Relaxed crystal structures

Hf2ZrGe2C2 (P-3m1), relaxed in r2SCAN:
{"group": "P-3m1", "cell": {"a": 3.412, "c": 10.575}, "sites": [["Zr", "1a", 0, 0, 0], ["C", "2d", "1/3", "2/3", 0.1309], ["Hf", "2d", "2/3", "1/3", 0.241], ["Ge", "2d", "1/3", "2/3", 0.4353]]}

Ca2Hf2ZrC3O2 (I4/mmm), relaxed in r2SCAN:
{"group": "I4/mmm", "cell": {"a": 3.311, "c": 23.936}, "sites": [["Zr", "2a", 0, 0, 0], ["Hf", "4e", 0, 0, 0.4029], ["Ca", "4e", 0, 0, 0.1998], ["C", "2b", 0, 0, 0.5], ["C", "4e", 0, 0, 0.0972], ["O", "4e", 0, 0, 0.3037]]}

Lu2Hf2ZrC2N3 (I4/mmm), relaxed in r2SCAN:
{"group": "I4/mmm", "cell": {"a": 3.294, "c": 23.367}, "sites": [["Zr", "2a", 0, 0, 0], ["Hf", "4e", 0, 0, 0.4004], ["Lu", "4e", 0, 0, 0.1997], ["N", "2b", 0, 0, 0.5], ["C", "4e", 0, 0, 0.098], ["N", "4e", 0, 0, 0.3023]]}

Hf2Zr2C2O2N (R-3m), relaxed in r2SCAN:
{"group": "R-3m", "cell": {"a": 3.327, "c": 34.135}, "sites": [["N", "3a", 0, 0, 0], ["Zr", "6c", 0, 0, 0.2943], ["C", "6c", 0, 0, 0.4116], ["Hf", "6c", 0, 0, 0.1183], ["O", "6c", 0, 0, 0.1902]]}

Hf2ZrC2OF (R3m), relaxed in r2SCAN:
{"group": "R3m", "cell": {"a": 3.327, "c": 27.003}, "sites": [["Zr", "3a", 0, 0, 0], ["C", "3a", 0, 0, 0.3842], ["Hf", "3a", 0, 0, 0.7655], ["O", "3a", 0, 0, 0.1361], ["C", "3a", 0, 0, 0.6123], ["Hf", "3a", 0, 0, 0.2368], ["F", "3a", 0, 0, 0.8633]]}

Hf2ZrC2F2 (R-3m), relaxed in r2SCAN:
{"group": "R-3m", "cell": {"a": 3.313, "c": 28.986}, "sites": [["Hf", "6c", 0, 0, 0.246], ["Zr", "3a", 0, 0, 0], ["C", "6c", 0, 0, 0.3837], ["F", "6c", 0, 0, 0.1322]]}

Hf8Zr8C12F9 (P-3m1), relaxed in r2SCAN:
{"group": "P-3m1", "cell": {"a": 6.68, "c": 12.42}, "sites": [["C", "1a", 0, 0, 0], ["C", "3e", 0.5, 0, 0], ["Zr", "2d", "1/3", "2/3", 0.1033], ["Zr", "6i", 0.8338, 0.1662, 0.1039], ["C", "2d", "2/3", "1/3", 0.2213], ["C", "6i", 0.1631, 0.8369, 0.2298], ["Hf", "2c", 0, 0, 0.3246], ["Hf", "6i", 0.5016, 0.4984, 0.3106], ["F", "2d", "1/3", "2/3", 0.4105], ["F", "6i", 0.8098, 0.1902, 0.413], ["F", "1b", 0, 0, 0.5]]}

Hf8Zr8C12F9 (P-3m1), relaxed in PBEsol:
{"group": "P-3m1", "cell": {"a": 6.614, "c": 12.393}, "sites": [["C", "1a", 0, 0, 0], ["C", "3e", 0.5, 0, 0], ["Hf", "2d", "1/3", "2/3", 0.1013], ["Hf", "6i", 0.8341, 0.1659, 0.1023], ["C", "2d", "2/3", "1/3", 0.2125], ["C", "6i", 0.1634, 0.8366, 0.2186], ["Zr", "2c", 0, 0, 0.3216], ["Zr", "6i", 0.5009, 0.4991, 0.3061], ["F", "2d", "1/3", "2/3", 0.4075], ["F", "6i", 0.8123, 0.1877, 0.4084], ["F", "1b", 0, 0, 0.5]]}

Hf8Zr8C12F9 (R3), relaxed in r2SCAN:
{"group": "R3", "cell": {"a": 6.637, "c": 37.707}, "sites": [["C", "3a", 0, 0, 0], ["C", "9b", 0.4998, 0.4998, -0.0001], ["Hf", "3a", 0, 0, 0.7006], ["Hf", "9b", 0.1663, 0.8311, 0.0337], ["Hf", "3a", 0, 0, 0.2991], ["Hf", "9b", 0.8333, 0.1669, 0.966], ["C", "3a", 0, 0, 0.4031], ["C", "9b", 0.8292, 0.1674, 0.0726], ["C", "3a", 0, 0, 0.5944], ["C", "9b", 0.1663, 0.8328, 0.9278], ["Zr", "3a", 0, 0, 0.1029], ["Zr", "9b", 0.5086, 0.5152, 0.1035], ["Zr", "3a", 0, 0, 0.8975], ["Zr", "9b", 0.5006, 0.5004, 0.8973], ["F", "3a", 0, 0, 0.8024], ["F", "3a", 0, 0, 0.4721], ["F", "9b", 0.2159, -0.0402, 0.1413], ["F", "3a", 0, 0, 0.1988], ["F", "9b", 0.8291, 0.1593, 0.8637]]}

Hf8Zr8C12F9 (P-3m1), relaxed in r2SCAN:
{"group": "P-3m1", "cell": {"a": 6.637, "c": 25.031}, "sites": [["C", "1a", 0, 0, 0], ["C", "3e", 0.5, 0, 0], ["Zr", "6i", 0.8318, 0.1682, 0.0483], ["Zr", "2d", "1/3", "2/3", 0.0543], ["F", "2d", "2/3", "1/3", 0.1002], ["F", "6i", 0.1468, 0.8532, 0.0993], ["F", "2d", "1/3", "2/3", 0.147], ["F", "2c", 0, 0, 0.19], ["F", "6i", 0.5223, 0.4777, 0.1897], ["Zr", "2d", "1/3", "2/3", 0.2315], ["Zr", "6i", 0.8328, 0.1672, 0.2398], ["C", "6i", 0.17, 0.83, 0.2839], ["C", "2d", "2/3", "1/3", 0.2873], ["Hf", "2c", 0, 0, 0.3432], ["Hf", "6i", 0.4994, 0.5006, 0.3427], ["C", "2d", "1/3", "2/3", 0.3933], ["C", "6i", 0.8341, 0.1659, 0.3932], ["Hf", "2d", "2/3", "1/3", 0.4473], ["Hf", "6i", 0.1667, 0.8333, 0.4474], ["C", "1b", 0, 0, 0.5], ["C", "3f", 0.5, 0, 0.5]]}
